Relaxed crystal structures

Cs2Co2PtSe4 (Fmmm), relaxed in r2SCAN+rVV10:
{"group": "Fmmm", "cell": {"a": 6.206, "b": 10.804, "c": 14.391}, "sites": [["Cs", "8i", 0, 0, 0.3404], ["Co", "8e", 0.25, 0.25, 0], ["Pt", "4a", 0, 0, 0], ["Se", "16m", 0, 0.1745, 0.1105]]}

Cs2CoO2 (C2/m), relaxed in r2SCAN+rVV10:
{"group": "C2/m", "cell": {"a": 9.083, "b": 9.186, "c": 7.165, "beta": 109.5}, "sites": [["Cs", "8j", 0.3082, 0.2913, 0.2752], ["Co", "4i", 0.0887, 0, 0.1752], ["O", "4i", 0.2114, 0, 0.4209], ["O", "4g", 0, 0.1548, 0]]}

Cs3CoSe3 (P-1), relaxed in r2SCAN+rVV10:
{"group": "P-1", "cell": {"a": 7.449, "b": 8.317, "c": 8.787, "alpha": 100.12, "beta": 109.02, "gamma": 94.06}, "sites": [["Cs", "2i", 0.145, 0.3226, 0.074], ["Cs", "2i", 0.1897, 0.9661, 0.7182], ["Cs", "2i", 0.3417, 0.5074, 0.673], ["Co", "2i", 0.3522, 0.8436, 0.3309], ["Se", "2i", 0.0929, 0.6862, 0.3447], ["Se", "2i", 0.3684, 0.1403, 0.4182], ["Se", "2i", 0.3827, 0.7575, 0.0751]]}

Cs3FeSe3 (P-1), relaxed in r2SCAN+rVV10:
{"group": "P-1", "cell": {"a": 7.845, "b": 8.522, "c": 8.599, "alpha": 99.99, "beta": 110.96, "gamma": 97.19}, "sites": [["Cs", "2i", 0.1308, 0.3451, 0.0898], ["Cs", "2i", 0.1967, 0.9811, 0.7427], ["Cs", "2i", 0.3341, 0.5083, 0.6772], ["Fe", "2i", 0.3584, 0.8544, 0.347], ["Se", "2i", 0.0887, 0.7035, 0.3555], ["Se", "2i", 0.3637, 0.1443, 0.4052], ["Se", "2i", 0.3729, 0.7435, 0.0798]]}

Cs4CoO2I2 (Immm), relaxed in r2SCAN+rVV10:
{"group": "Immm", "cell": {"a": 8.728, "b": 9.322, "c": 17.557}, "sites": [["Cs", "16o", 0.2398, 0.2355, 0.1252], ["Co", "4i", 0, 0, 0.0677], ["O", "4i", 0, 0, 0.166], ["O", "4g", 0, 0.1565, 0], ["I", "2b", 0.5, 0, 0], ["I", "2c", 0.5, 0.5, 0], ["I", "4j", 0.5, 0, 0.2577]]}

Cs4CoS2I2 (Immm), relaxed in r2SCAN+rVV10:
{"group": "Immm", "cell": {"a": 9.268, "b": 9.322, "c": 16.922}, "sites": [["Cs", "16o", 0.2737, 0.2531, 0.1353], ["Co", "4i", 0, 0, 0.0797], ["S", "4i", 0, 0, 0.2065], ["S", "4g", 0, 0.189, 0], ["I", "2b", 0.5, 0, 0], ["I", "2c", 0.5, 0.5, 0], ["I", "4j", 0.5, 0, 0.2676]]}

Cs4CoTe2I2 (Immm), relaxed in r2SCAN+rVV10:
{"group": "Immm", "cell": {"a": 9.804, "b": 9.261, "c": 17.741}, "sites": [["Cs", "16o", 0.2898, 0.2555, 0.1392], ["Co", "4i", 0, 0, 0.0763], ["Te", "4i", 0, 0, 0.2177], ["Te", "4g", 0, 0.2275, 0], ["I", "2b", 0.5, 0, 0], ["I", "2c", 0.5, 0.5, 0], ["I", "4j", 0.5, 0, 0.2707]]}

Rb4CoO2I2 (Immm), relaxed in r2SCAN+rVV10:
{"group": "Immm", "cell": {"a": 8.378, "b": 8.953, "c": 16.591}, "sites": [["Rb", "16o", 0.2403, 0.2358, 0.1255], ["Co", "4i", 0, 0, 0.0715], ["O", "4i", 0, 0, 0.1755], ["O", "4g", 0, 0.1639, 0], ["I", "2b", 0.5, 0, 0], ["I", "2c", 0.5, 0.5, 0], ["I", "4j", 0.5, 0, 0.2612]]}

Cs4CoSe2I2 (Immm), relaxed in r2SCAN+rVV10:
{"group": "Immm", "cell": {"a": 9.43, "b": 9.309, "c": 17.137}, "sites": [["Cs", "16o", 0.2801, 0.2557, 0.1369], ["Co", "4i", 0, 0, 0.0821], ["Se", "4i", 0, 0, 0.2151], ["Se", "4g", 0, 0.2019, 0], ["I", "2b", 0.5, 0, 0], ["I", "2c", 0.5, 0.5, 0], ["I", "4j", 0.5, 0, 0.269]]}

Cs4CoO2Te (Immm), relaxed in r2SCAN+rVV10:
{"group": "Immm", "cell": {"a": 9.262, "b": 9.128, "c": 17.726}, "sites": [["Cs", "16o", 0.2146, 0.2382, 0.1388], ["Co", "4i", 0, 0, 0.0664], ["O", "4i", 0, 0, 0.164], ["O", "4g", 0, 0.1595, 0], ["Te", "4j", 0.5, 0, 0.2344]]}

Cs8Co2S5I3 (Cm), relaxed in r2SCAN+rVV10:
{"group": "Cm", "cell": {"a": 19.049, "b": 9.404, "c": 9.191, "beta": 115.9}, "sites": [["Cs", "4b", 0, 0.2241, 0], ["Cs", "4b", 0.0097, 0.2556, 0.5351], ["Cs", "4b", 0.2211, 0.2711, 0.2578], ["Cs", "4b", 0.2389, 0.2648, 0.7417], ["Co", "2a", 0.2975, 0, 0.0373], ["Co", "2a", 0.4387, 0, 0.1587], ["S", "2a", 0.1712, 0, 0.9314], ["S", "2a", 0.3699, 0, 0.8764], ["S", "2a", 0.5667, 0, 0.3097], ["S", "4b", 0.3682, 0.1879, 0.1751], ["I", "2a", 0.1169, 0, 0.3909], ["I", "2a", 0.6195, 0, 0.8871], ["I", "2a", 0.8699, 0, 0.6169]]}

Cs8Co2S5Br3 (Cm), relaxed in r2SCAN+rVV10:
{"group": "Cm", "cell": {"a": 18.911, "b": 9.023, "c": 8.86, "beta": 117.72}, "sites": [["Cs", "4b", 0.003, 0.2209, 0.997], ["Cs", "4b", 0.0145, 0.2368, 0.5533], ["Cs", "4b", 0.2237, 0.2686, 0.2677], ["Cs", "4b", 0.2356, 0.2822, 0.7295], ["Co", "2a", 0.2962, 0, 0.0281], ["Co", "2a", 0.4403, 0, 0.1615], ["S", "2a", 0.1667, 0, 0.9188], ["S", "2a", 0.3668, 0, 0.8613], ["S", "2a", 0.5716, 0, 0.3277], ["S", "4b", 0.3691, 0.1958, 0.1735], ["Br", "2a", 0.1174, 0, 0.3872], ["Br", "2a", 0.6213, 0, 0.8932], ["Br", "2a", 0.87, 0, 0.6213]]}

Cs8Co2S5Cl3 (Cm), relaxed in r2SCAN+rVV10:
{"group": "Cm", "cell": {"a": 18.692, "b": 8.854, "c": 8.693, "beta": 117.55}, "sites": [["Cs", "4b", 0.0045, 0.2169, 0.995], ["Cs", "4b", 0.0151, 0.2332, 0.5578], ["Cs", "4b", 0.2238, 0.2706, 0.2714], ["Cs", "4b", 0.2347, 0.2864, 0.7262], ["Co", "2a", 0.296, 0, 0.0259], ["Co", "2a", 0.4411, 0, 0.1598], ["S", "2a", 0.1655, 0, 0.9185], ["S", "2a", 0.367, 0, 0.8544], ["S", "2a", 0.5731, 0, 0.3305], ["S", "4b", 0.3695, 0.1995, 0.1722], ["Cl", "2a", 0.1166, 0, 0.3842], ["Cl", "2a", 0.6224, 0, 0.8932], ["Cl", "2a", 0.8698, 0, 0.6253]]}

Cs8Co2S5Br3 (Cm), relaxed in r2SCAN:
{"group": "Cm", "cell": {"a": 19.214, "b": 9.181, "c": 9.009, "beta": 117.59}, "sites": [["Cs", "4b", 0.003, 0.2251, 0.997], ["Cs", "4b", 0.0174, 0.237, 0.5477], ["Cs", "4b", 0.2241, 0.2698, 0.2615], ["Cs", "4b", 0.2394, 0.2782, 0.7342], ["Co", "2a", 0.2989, 0, 0.0328], ["Co", "2a", 0.4409, 0, 0.1638], ["S", "2a", 0.1715, 0, 0.9201], ["S", "2a", 0.3686, 0, 0.8697], ["S", "2a", 0.5705, 0, 0.322], ["S", "4b", 0.3706, 0.1922, 0.1778], ["Br", "2a", 0.1199, 0, 0.3827], ["Br", "2a", 0.6223, 0, 0.8873], ["Br", "2a", 0.8717, 0, 0.6231]]}

Cs8Co2S6Br3 (P1), relaxed in r2SCAN+rVV10:
{"group": "P1", "cell": {"a": 10.547, "b": 9.103, "c": 8.833, "alpha": 92.81, "beta": 115.85, "gamma": 63.3}, "sites": [["Cs", "1a", 0.006, 0.218, 0.997], ["Cs", "1a", -0.0126, 0.7858, 0.9823], ["Cs", "1a", -0.0272, 0.3059, 0.5426], ["Cs", "1a", -0.0124, 0.7927, 0.5451], ["Cs", "1a", 0.4391, 0.073, 0.2719], ["Cs", "1a", 0.4516, 0.565, 0.2843], ["Cs", "1a", 0.4356, 0.069, 0.7028], ["Cs", "1a", 0.4213, 0.5069, 0.7037], ["Co", "1a", 0.5693, 0.7411, 0.0007], ["Co", "1a", 0.864, 0.5853, 0.1535], ["S", "1a", 0.3152, 0.8603, 0.9115], ["S", "1a", 0.7121, 0.6138, 0.8371], ["S", "1a", 0.1215, 0.4584, 0.3223], ["S", "1a", 0.7156, 0.8594, 0.1393], ["S", "1a", 0.7129, 0.4661, 0.1311], ["S", "1a", 0.7086, 0.7242, 0.6303], ["Br", "1a", 0.1842, 0.9289, 0.3756], ["Br", "1a", 0.2406, 0.3992, 0.9048], ["Br", "1a", 0.7151, 0.1754, 0.6157]]}

Cs8Co2Se6I3 (P1), relaxed in r2SCAN+rVV10:
{"group": "P1", "cell": {"a": 11.066, "b": 9.541, "c": 9.237, "alpha": 93.59, "beta": 116.35, "gamma": 62.79}, "sites": [["Cs", "1a", 0.006, 0.218, 0.997], ["Cs", "1a", 0.9717, 0.781, 0.9833], ["Cs", "1a", 0.9642, 0.3123, 0.5394], ["Cs", "1a", 0.9853, 0.7792, 0.554], ["Cs", "1a", 0.428, 0.0645, 0.2769], ["Cs", "1a", 0.4486, 0.5681, 0.2842], ["Cs", "1a", 0.4383, 0.0561, 0.7117], ["Cs", "1a", 0.408, 0.5124, 0.6953], ["Co", "1a", 0.5628, 0.7358, 0.0046], ["Co", "1a", 0.8535, 0.5818, 0.1534], ["Se", "1a", 0.305, 0.8595, 0.912], ["Se", "1a", 0.7046, 0.6046, 0.8384], ["Se", "1a", 0.1157, 0.4539, 0.3245], ["Se", "1a", 0.7077, 0.8577, 0.1485], ["Se", "1a", 0.705, 0.4545, 0.1237], ["Se", "1a", 0.7029, 0.7221, 0.6126], ["I", "1a", 0.1689, 0.9298, 0.3756], ["I", "1a", 0.2442, 0.3925, 0.9135], ["I", "1a", 0.7095, 0.1736, 0.6146]]}

Cs8Co2Se6I3 (Cm), relaxed in r2SCAN+rVV10:
{"group": "Cm", "cell": {"a": 18.898, "b": 9.405, "c": 9.451, "beta": 113.93}, "sites": [["Cs", "4b", 0.136, 0.2351, 0.417], ["Cs", "4b", 0.151, 0.2797, 0.8488], ["Cs", "4b", 0.8653, 0.2547, 0.1273], ["Cs", "4b", 0.8649, 0.2456, 0.5545], ["Co", "2a", 0.0884, 0, 0.0748], ["Co", "2a", 0.9428, 0, 0.8751], ["Se", "2a", 0.2182, 0, 0.1995], ["Se", "2a", 0.8089, 0, 0.7937], ["Se", "4b", 0.0151, 0.1997, 0.0055], ["Se", "2a", 0.0167, 0, 0.6913], ["Se", "2a", 0.9796, 0, 0.4159], ["I", "2a", 0.5047, 0, 0.4881], ["I", "2a", 0.2762, 0, 0.7583], ["I", "2a", 0.7232, 0, 0.2217]]}

Cs8Co2Se6I3 (Cm), relaxed in r2SCAN+rVV10:
{"group": "Cm", "cell": {"a": 19.841, "b": 9.872, "c": 8.747, "beta": 116.26}, "sites": [["Cs", "4b", 0.136, 0.229, 0.456], ["Cs", "4b", 0.1603, 0.2975, 0.9308], ["Cs", "4b", 0.8812, 0.2332, 0.2059], ["Cs", "4b", 0.8565, 0.3011, 0.6242], ["Co", "2a", 0.0848, 0, 0.0307], ["Co", "2a", 0.9338, 0, 0.8806], ["Se", "2a", 0.2101, 0, 0.2464], ["Se", "2a", 0.811, 0, 0.8464], ["Se", "4b", 0.0074, 0.1894, 0.0234], ["Se", "2a", 0.0761, 0, 0.7278], ["Se", "2a", 0.9427, 0, 0.6062], ["I", "2a", 0.5095, 0, 0.5399], ["I", "2a", 0.2752, 0, 0.8583], ["I", "2a", 0.7422, 0, 0.3261]]}
